Relaxed crystal structures

Cr3MnGa2 (P4mm), no spin, relaxed in r2SCAN:
{"group": "P4mm", "cell": {"a": 2.912, "c": 8.507}, "sites": [["Cr", "1a", 0, 0, 0], ["Cr", "1a", 0, 0, 0.367], ["Cr", "1b", 0.5, 0.5, 0.5011], ["Mn", "1b", 0.5, 0.5, 0.8631], ["Ga", "1a", 0, 0, 0.684], ["Ga", "1b", 0.5, 0.5, 0.1834]]}
